Relaxed point defects in AgInSiS4 (I-4)

Each is one defect in a periodic cell, named by the atoms that it adds and removes. Nearby atoms may have rearranged, and its site needn't be the most stable one. Unless it was free, the lattice is the bulk crystal's, which may come from another functional.

B in place of one Si atom (Ag8BIn8S32Si7, charge -1), loosely relaxed in r2SCAN:
56
Lattice="-11.8233 0 0 0 -11.8233 0 -5.9116 -5.9116 9.6971" pbc="T T T"
Ag -11.835 -11.726 0.06
In -8.982 -8.867 0.103
In -2.842 -8.878 0.107
Ag -11.81 -5.997 0.068
S -7.257 -10.155 1.384
S -4.581 -7.592 1.374
S -7.249 -4.246 1.376
S -1.336 -4.246 1.375
S -10.498 -1.672 1.359
S -4.584 -1.672 1.367
S -1.204 -10.055 1.49
S -10.627 -7.694 1.475
B -11.829 -8.868 2.424
Si -5.918 -8.869 2.425
Si -11.827 -2.955 2.425
Si -5.917 -2.956 2.423
S -10.646 -10.063 3.375
S -13.003 -7.664 3.364
S -13.103 -13.433 3.465
S -7.2 -13.441 3.47
S -4.629 -10.191 3.492
S -7.206 -7.532 3.473
S -10.545 -4.287 3.477
S -4.631 -4.283 3.483
In -11.829 -6.025 4.745
In -11.812 -11.713 4.752
Ag -8.963 -8.872 4.8
Ag -14.685 -8.846 4.799
In -5.905 -5.932 4.85
Ag -14.747 -14.786 4.87
Ag -8.895 -14.761 4.875
In -5.92 -11.814 4.854
S -10.252 -13.056 6.192
S -4.313 -13.123 6.227
S -13.465 -10.565 6.245
S -7.568 -10.524 6.191
S -4.273 -7.225 6.207
S -13.406 -4.689 6.172
S -7.521 -4.623 6.214
S -10.198 -7.177 6.257
Si -14.797 -11.848 7.292
Si -8.893 -11.814 7.257
Si -14.763 -5.925 7.25
Si -8.861 -5.89 7.292
S -16.045 -16.408 8.286
S -7.606 -13.139 8.309
S -16.088 -10.514 8.342
S -10.161 -10.466 8.32
S -13.492 -7.258 8.329
S -10.093 -16.352 8.363
S -13.558 -13.198 8.375
S -7.565 -7.214 8.352
Ag -11.811 -17.702 9.68
Ag -11.833 -11.85 9.679
In -14.794 -8.88 9.692
In -8.853 -8.861 9.696

B in place of one Si atom (Ag8BIn8S32Si7, charge +1), loosely relaxed in r2SCAN:
56
Lattice="-11.8233 0 0 0 -11.8233 0 -5.9116 -5.9116 9.6971" pbc="T T T"
S -10.638 -7.685 1.34
S -4.577 -1.664 1.342
S -7.3 -10.153 1.373
S -1.205 -10.061 1.354
S -4.525 -7.596 1.354
S -7.243 -4.252 1.351
S -1.357 -4.266 1.405
S -10.475 -1.661 1.389
B -11.82 -8.883 2.09
Si -5.907 -8.872 2.364
Si -11.825 -2.96 2.401
Si -5.911 -2.954 2.388
S -13.132 -13.415 3.407
S -7.206 -13.444 3.426
S -4.634 -10.247 3.388
S -7.174 -7.478 3.369
S -10.512 -4.313 3.421
S -4.613 -4.277 3.44
S -11.062 -9.589 3.782
S -12.577 -8.15 3.809
Ag -2.984 -14.725 4.828
In -5.923 -11.838 4.808
In -5.888 -5.903 4.807
Ag -8.828 -2.997 4.826
In -11.983 -11.87 4.931
Ag -3.068 -8.995 4.883
Ag -8.738 -8.708 4.872
In -11.653 -5.869 4.943
S -10.188 -13.063 6.108
S -7.553 -10.512 6.138
S -13.466 -4.683 6.091
S -4.332 -13.11 6.238
S -4.281 -7.231 6.163
S -7.497 -4.641 6.222
S -13.494 -10.534 6.328
S -10.154 -7.217 6.339
Si -8.883 -11.782 7.216
Si -14.762 -5.956 7.223
Si -14.853 -11.834 7.334
Si -8.793 -5.909 7.333
S -16.052 -16.418 8.221
S -7.587 -13.136 8.222
S -10.099 -16.393 8.342
S -16.123 -10.466 8.346
S -10.168 -10.464 8.273
S -13.472 -7.265 8.287
S -13.545 -13.159 8.363
S -7.52 -7.265 8.359
Ag -17.686 -17.701 9.686
Ag -11.843 -17.709 9.695
In -14.849 -14.801 9.677
In -8.789 -14.764 9.666
Ag -11.793 -11.842 9.69
Ag -5.958 -11.847 9.686
In -14.771 -8.866 9.689
In -8.868 -8.88 9.69

B in place of one Si atom (Ag8BIn8S32Si7, charge +3), loosely relaxed in r2SCAN:
56
Lattice="-11.8233 0 0 0 -11.8233 0 -5.9116 -5.9116 9.6971" pbc="T T T"
In -2.952 -2.897 0.069
Ag -6.058 -0.075 0.093
Ag -11.812 -5.952 0.285
S -4.592 -7.583 1.245
S -7.335 -10.17 1.387
S -7.278 -4.227 1.386
S -10.472 -1.676 1.429
S -4.589 -1.627 1.425
S -10.456 -7.633 1.527
S -1.369 -4.213 1.466
S -12.28 -10.356 1.955
Si -5.957 -8.846 2.328
Si -5.95 -2.924 2.425
B -11.676 -8.656 2.483
Si -11.8 -2.963 2.489
S -12.953 -7.637 3.345
S -7.219 -7.433 3.317
S -10.787 -10.29 3.377
S -4.63 -10.131 3.398
S -7.243 -13.403 3.455
S -10.5 -4.31 3.496
S -4.661 -4.264 3.484
S -13.083 -13.447 3.565
Ag -2.874 -8.829 4.688
In -5.865 -11.814 4.752
In -11.773 -5.992 4.801
In -5.946 -5.902 4.828
Ag -8.842 -2.963 4.835
Ag -2.98 -2.99 4.847
In -11.911 -11.913 5.106
Ag -8.45 -8.636 5.071
S -4.304 -7.262 6.134
S -13.481 -4.715 6.099
S -4.303 -13.121 6.182
S -7.398 -10.502 6.226
S -10.209 -7.332 6.215
S -7.579 -4.641 6.234
S -13.53 -10.48 6.286
S -10.086 -13.101 6.36
Si -14.815 -5.959 7.203
Si -8.916 -5.96 7.227
Si -14.858 -11.825 7.302
Si -8.722 -11.708 7.334
S -10.395 -16.562 8.176
S -16.099 -16.367 8.178
S -10.094 -10.412 8.312
S -13.545 -7.28 8.289
S -13.54 -13.13 8.36
S -7.559 -13.128 8.422
S -16.17 -10.556 8.399
S -7.607 -7.154 8.413
In -9.625 -14.398 8.849
Ag -17.58 -5.94 9.629
In -14.853 -14.799 9.684
Ag -11.837 -11.709 9.663
In -14.823 -8.893 9.685

B in place of one Si atom (Ag8BIn8S32Si7, charge +2, atomic moments summing to 0.7 μB), loosely relaxed in r2SCAN:
56
Lattice="-11.8233 0 0 0 -11.8233 0 -5.9116 -5.9116 9.6971" pbc="T T T"
In -8.94 -8.875 0.013
In -2.956 -2.908 0.086
Ag -6.053 -0.088 0.066
Ag -11.797 -5.948 0.235
S -4.584 -7.586 1.254
S -7.313 -10.171 1.374
S -7.276 -4.229 1.39
S -10.472 -1.68 1.43
S -4.593 -1.625 1.426
S -10.463 -7.626 1.531
S -1.361 -4.225 1.46
S -12.284 -10.35 1.959
Si -5.947 -8.854 2.331
Si -5.951 -2.926 2.428
B -11.687 -8.644 2.481
Si -11.808 -2.965 2.487
S -12.971 -7.635 3.344
S -7.208 -7.434 3.316
S -10.79 -10.289 3.379
S -4.625 -10.14 3.401
S -13.097 -13.44 3.54
S -7.242 -13.399 3.452
S -10.513 -4.298 3.515
S -4.657 -4.264 3.472
Ag -2.876 -8.832 4.716
In -5.853 -11.822 4.755
In -11.795 -5.998 4.796
In -5.929 -5.903 4.82
Ag -8.834 -2.961 4.846
Ag -2.977 -2.986 4.85
In -11.924 -11.921 5.09
Ag -8.452 -8.629 5.062
S -13.475 -4.714 6.118
S -4.308 -13.118 6.202
S -7.411 -10.508 6.206
S -10.207 -7.323 6.21
S -4.318 -7.256 6.156
S -7.565 -4.651 6.235
S -13.516 -10.491 6.293
S -10.098 -13.1 6.357
Si -14.813 -5.957 7.208
Si -8.912 -5.957 7.226
Si -14.852 -11.825 7.309
Si -8.73 -11.709 7.326
S -10.388 -16.553 8.168
S -16.086 -16.364 8.2
S -10.091 -10.411 8.308
S -13.553 -7.291 8.284
S -13.543 -13.141 8.36
S -7.57 -13.128 8.411
S -16.158 -10.532 8.377
S -7.619 -7.156 8.426
In -9.636 -14.386 8.851
Ag -17.579 -5.945 9.629
Ag -11.833 -11.716 9.663
In -14.82 -8.898 9.692

B in place of one Si atom (Ag16BIn16S64Si15, atomic moments summing to 0.7 μB), relaxed in r2SCAN:
112
Lattice="0 -11.8233 -9.6971 -11.8233 0 -9.6971 11.8233 0 -9.6971" pbc="T T T"
Ag -0.014 -11.756 -28.999
S 1.18 -10.052 -25.705
In 0.005 -11.738 -24.358
Ag 2.881 -8.895 -24.298
S -1.624 -10.535 -22.888
S 4.287 -10.506 -22.875
S 1.626 -7.198 -22.888
Si -2.954 -11.82 -21.835
Si 2.938 -11.798 -21.847
Si -2.937 -5.936 -21.846
S -4.239 -10.49 -20.773
S 1.661 -10.473 -20.773
S -1.659 -7.264 -20.778
S 4.241 -7.247 -20.778
S 1.667 -4.585 -20.78
S 7.641 -10.462 -20.713
Ag -5.913 -11.815 -19.374
Ag -0.001 -11.817 -19.386
Ag 5.903 -11.817 -19.425
In -2.959 -8.869 -19.396
In 2.96 -8.865 -19.396
Ag -0.002 -5.918 -19.386
Ag 5.912 -5.92 -19.374
In -2.946 -2.964 -19.405
In 2.964 -2.976 -19.398
In 8.967 -8.872 -19.305
S -7.258 -10.15 -18.009
S -1.342 -10.151 -18.007
S 4.578 -10.152 -18.018
S -4.577 -7.583 -18.018
S 1.342 -7.584 -18.007
S 7.259 -7.585 -18.009
S -1.341 -4.251 -18.011
S 4.577 -4.244 -17.992
S 1.346 -1.685 -18.025
S 10.628 -10.055 -17.929
Si -5.915 -8.869 -16.97
Si 0 -8.868 -16.963
Si 5.917 -8.866 -16.97
Si 0 -2.958 -16.972
Si 5.914 -2.955 -16.943
S 10.643 -7.682 -16.009
S -4.622 -10.202 -15.923
S 1.287 -10.209 -15.922
S 7.201 -10.203 -15.917
S -7.2 -7.535 -15.913
S -1.286 -7.53 -15.917
S 4.623 -7.536 -15.919
S -4.624 -4.296 -15.946
S 1.285 -4.293 -15.916
S 7.197 -4.289 -15.89
S -1.287 -1.614 -15.947
S 4.63 -1.626 -15.884
Ag 8.941 -8.837 -14.603
In -5.905 -5.907 -14.553
Ag -2.949 -2.949 -14.561
In -5.907 -11.809 -14.528
Ag -2.954 -8.866 -14.522
Ag 2.952 -8.869 -14.523
In -0.006 -5.904 -14.538
In 5.907 -5.924 -14.53
Ag 2.948 -2.964 -14.493
Ag 8.874 -2.949 -14.492
S -1.601 -10.532 -13.155
S 4.293 -10.546 -13.158
S -4.293 -7.189 -13.155
S 1.602 -7.202 -13.155
S 7.537 -7.227 -13.178
S 10.233 -4.692 -13.225
S -7.526 -4.622 -13.175
S -1.623 -4.616 -13.164
S -4.295 -1.288 -13.177
S 1.592 -1.219 -13.226
S 4.287 -4.649 -13.131
S 7.539 -1.261 -13.131
Si -2.933 -11.806 -12.088
Si -8.868 -5.913 -12.137
Si -2.957 -5.902 -12.109
Si 2.936 -5.93 -12.089
Si -8.864 -0.012 -12.11
S 1.667 -10.505 -11.063
S -1.664 -7.235 -11.065
S -4.249 -4.566 -11.064
S 7.606 -4.585 -11.105
S -7.572 -1.35 -11.069
S -1.665 -1.329 -11.088
S 4.219 -1.331 -11.112
S 4.187 -7.277 -11.024
S 1.645 -4.595 -11.039
S 10.182 -1.321 -11.044
Ag 5.92 -5.919 -9.728
In -2.964 -2.932 -9.703
In 2.948 -2.946 -9.708
In 2.86 -8.862 -9.612
Ag 0.013 -5.977 -9.604
S -1.345 -4.224 -8.33
S 4.579 -4.239 -8.349
S -4.573 -1.665 -8.294
S 1.343 -1.659 -8.314
S 7.245 -1.673 -8.348
S 1.199 -7.68 -8.235
B 0.001 -8.867 -7.276
Si 0.003 -2.952 -7.275
Si 5.913 -2.957 -7.294
S 1.288 -4.301 -6.256
S -1.283 -1.623 -6.214
S 4.625 -1.621 -6.245
In -0.005 -5.995 -4.964
Ag 2.947 -2.963 -4.864
In 5.906 -0.004 -4.857
In 0.006 -0.006 -4.841
S 1.624 -1.296 -3.468
